Relaxed structures: Fm-3m Pt(111) on R-3m TlBiS2(0001)

9 cells of Pt(111) on 4 of TlBiS2(0001), with [1-10] along [1-210]; the film is strained by −1.8% and −1.8% in the plane and +2.6% along its normal. The learned potential PET-MAD placed the film on the substrate, for up to three pairs of terminations. DFT then relaxed up to 6 Å on each side of the interface, with the rest of the substrate held and the rest of the film rigid, and the same atoms of each slab alone.

The interface (Bi12Pt54S24Tl12), relaxed in r2SCAN+rVV10:
102
Lattice="-8.201 0 0 4.1005 -7.1023 0 0 0 50.4" pbc="T T F"
Tl -2.105 -3.583 7.554
Tl -4.155 -0.032 7.554
S -0.07 -4.772 9.395
S -4.048 -4.698 9.449
S -2.12 -1.221 9.395
S -6.098 -1.146 9.449
Bi -2.069 -5.924 10.982
Bi 2.037 -5.92 10.99
Bi -4.119 -2.373 10.982
Bi -0.014 -2.369 10.99
S 1.984 -3.586 12.536
S -0.066 -0.035 12.536
S 0.065 -7.059 12.574
S -1.985 -3.508 12.574
Tl -4.101 -4.735 14.67
Tl 0 -4.735 14.67
Tl -6.151 -1.184 14.67
Tl -2.05 -1.184 14.67
S -2.05 -5.919 16.776
S 2.05 -5.919 16.776
S -4.101 -2.367 16.776
S 0 -2.367 16.776
Bi -2.05 -3.551 18.346
Bi 2.05 -3.551 18.346
Bi -4.101 0 18.346
Bi 0 0 18.346
S -4.101 -4.735 19.915
S 0 -4.735 19.915
S -6.151 -1.184 19.915
S -2.05 -1.184 19.915
Tl -2.05 -5.919 22.021
Tl 2.05 -5.919 22.021
Tl -4.101 -2.367 22.021
Tl 0 -2.367 22.021
S -2.066 -3.592 24.114
S -4.138 -0.055 24.125
S -4.01 -7.085 24.151
S -6.069 -3.521 24.152
Bi -4.027 -4.709 25.672
Bi 0.042 -4.717 25.71
Bi -6.122 -1.183 25.71
Bi -1.995 -1.189 25.709
S 2.052 -5.946 27.225
S -1.953 -5.882 27.283
S -0.054 -2.427 27.258
S -3.999 -2.335 27.283
Tl 0.308 -6.957 28.998
Tl -2.084 -3.603 28.99
Pt -4.987 -5.273 31.291
Pt -2.263 -5.281 31.282
Pt 0.488 -5.251 31.279
Pt -6.346 -2.913 31.278
Pt -3.636 -2.905 31.289
Pt -0.853 -2.878 31.316
Pt -5.02 -0.551 31.31
Pt -7.725 -0.529 31.272
Pt -2.234 -0.531 31.289
Pt -2.287 -6.818 33.634
Pt 3.184 -6.821 33.641
Pt -0.917 -4.452 33.643
Pt 1.818 -4.454 33.643
Pt -5.014 -2.091 33.637
Pt -2.286 -2.082 33.649
Pt 0.452 -2.083 33.635
Pt 0.453 -6.815 33.652
Pt -3.654 -4.456 33.654
Pt -0.984 -5.98 35.949
Pt -2.35 -3.613 35.948
Pt 0.382 -3.61 35.945
Pt -6.446 -1.249 35.938
Pt -0.984 -1.242 35.947
Pt -3.715 -5.983 35.951
Pt 1.751 -5.976 35.953
Pt -5.084 -3.612 35.959
Pt -3.719 -1.243 35.953
Pt -5.181 -5.131 38.246
Pt -2.447 -5.131 38.246
Pt 0.287 -5.131 38.246
Pt -6.548 -2.764 38.246
Pt -3.814 -2.764 38.246
Pt -1.08 -2.764 38.246
Pt -7.914 -0.396 38.246
Pt -5.181 -0.396 38.246
Pt -2.447 -0.396 38.246
Pt -2.445 -6.712 40.557
Pt 0.289 -6.712 40.557
Pt 3.022 -6.712 40.557
Pt -3.812 -4.344 40.557
Pt -1.078 -4.344 40.557
Pt 1.656 -4.344 40.557
Pt -5.178 -1.977 40.557
Pt -2.445 -1.977 40.557
Pt 0.289 -1.977 40.557
Pt -3.811 -5.92 42.909
Pt -1.078 -5.92 42.909
Pt 1.656 -5.92 42.909
Pt -5.178 -3.553 42.909
Pt -2.444 -3.553 42.909
Pt 0.289 -3.553 42.909
Pt -6.545 -1.185 42.909
Pt -3.811 -1.185 42.909
Pt -1.077 -1.185 42.909

The strained slab of Fm-3m Pt(111) alone (Pt54), relaxed in r2SCAN+rVV10:
54
Lattice="-8.201 0 0 4.1005 -7.1023 0 0 0 25.6" pbc="T T F"
Pt -4.667 -5.417 7.011
Pt -1.934 -5.417 7.011
Pt 0.8 -5.417 7.011
Pt -6.034 -3.05 7.011
Pt -3.3 -3.05 7.011
Pt -0.567 -3.05 7.011
Pt -7.401 -0.683 7.011
Pt -4.667 -0.683 7.011
Pt -1.934 -0.683 7.011
Pt -2.049 -6.92 9.35
Pt 0.684 -6.92 9.35
Pt 3.418 -6.92 9.35
Pt -3.416 -4.553 9.35
Pt -0.682 -4.553 9.35
Pt 2.051 -4.553 9.35
Pt -4.783 -2.185 9.35
Pt -2.049 -2.185 9.35
Pt 0.684 -2.185 9.35
Pt -3.522 -6.063 11.651
Pt -0.788 -6.063 11.652
Pt 1.946 -6.063 11.651
Pt -4.889 -3.695 11.651
Pt -2.155 -3.695 11.651
Pt 0.579 -3.695 11.651
Pt -6.255 -1.328 11.651
Pt -3.522 -1.328 11.651
Pt -0.788 -1.328 11.651
Pt -5 -5.205 13.954
Pt -2.266 -5.205 13.954
Pt 0.467 -5.205 13.954
Pt -6.367 -2.838 13.954
Pt -3.633 -2.838 13.954
Pt -0.899 -2.838 13.954
Pt -7.734 -0.47 13.954
Pt -5 -0.47 13.954
Pt -2.266 -0.47 13.954
Pt -2.264 -6.786 16.265
Pt 0.469 -6.786 16.265
Pt 3.203 -6.786 16.265
Pt -3.631 -4.418 16.265
Pt -0.897 -4.418 16.265
Pt 1.836 -4.418 16.265
Pt -4.998 -2.051 16.265
Pt -2.264 -2.051 16.265
Pt 0.469 -2.051 16.265
Pt -3.631 -5.995 18.618
Pt -0.897 -5.995 18.618
Pt 1.837 -5.995 18.618
Pt -4.997 -3.627 18.618
Pt -2.264 -3.627 18.618
Pt 0.47 -3.627 18.618
Pt -6.364 -1.26 18.618
Pt -3.631 -1.26 18.618
Pt -0.897 -1.26 18.618
